Relaxed crystal structures

Sr5Al2F16 (Ccce), relaxed in r2SCAN+rVV10:
{"group": "Ccce", "origin": 2, "cell": {"a": 7.409, "b": 12.451, "c": 14.007}, "sites": [["Sr", "4a", 0, 0.25, 0.25], ["Sr", "8g", 0, 0.25, 0.5338], ["Sr", "8h", 0.25, 0, 0.1213], ["Al", "8h", 0.25, 0, 0.3703], ["F", "16i", 0.0492, 0.0845, 0.8705], ["F", "16i", 0.1458, 0.0807, 0.4618], ["F", "16i", 0.164, 0.0843, 0.2781], ["F", "16i", 0.1911, 0.1983, 0.1036]]}

BaCaAlF7 (P2/c), relaxed in r2SCAN+rVV10:
{"group": "P2/c", "cell": {"a": 5.317, "b": 5.329, "c": 19.24, "beta": 103.72}, "sites": [["Ba", "4g", 0.1813, 0.2371, 0.4326], ["Ca", "2e", 0, 0.6787, 0.25], ["Ca", "2f", 0.5, 0.2042, 0.25], ["Al", "4g", 0.3177, 0.2264, 0.6193], ["F", "4g", 0.0013, 0.2816, 0.5604], ["F", "4g", 0.157, 0.0302, 0.6758], ["F", "4g", 0.2243, 0.3608, 0.3082], ["F", "4g", 0.261, 0.4871, 0.6737], ["F", "4g", 0.3382, 0.0487, 0.0656], ["F", "4g", 0.383, 0.8608, 0.319], ["F", "4g", 0.4638, 0.4079, 0.5636]]}

Ba2CaMgAl2F14 (C2/c), relaxed in r2SCAN+rVV10:
{"group": "C2/c", "cell": {"a": 13.487, "b": 5.172, "c": 14.502, "beta": 92.08}, "sites": [["Ba", "8f", 0.1926, 0.4625, 0.1177], ["Ca", "4e", 0, 0.9381, 0.25], ["Mg", "4a", 0, 0, 0], ["Al", "8f", 0.1163, 0.495, 0.3783], ["F", "8f", 0.0075, 0.4412, 0.6595], ["F", "8f", 0.0669, 0.0525, 0.1193], ["F", "8f", 0.0781, 0.3137, 0.4769], ["F", "8f", 0.1129, 0.2089, 0.9486], ["F", "8f", 0.1279, 0.2167, 0.306], ["F", "8f", 0.1593, 0.3016, 0.784], ["F", "8f", 0.2414, 0.459, 0.4226]]}
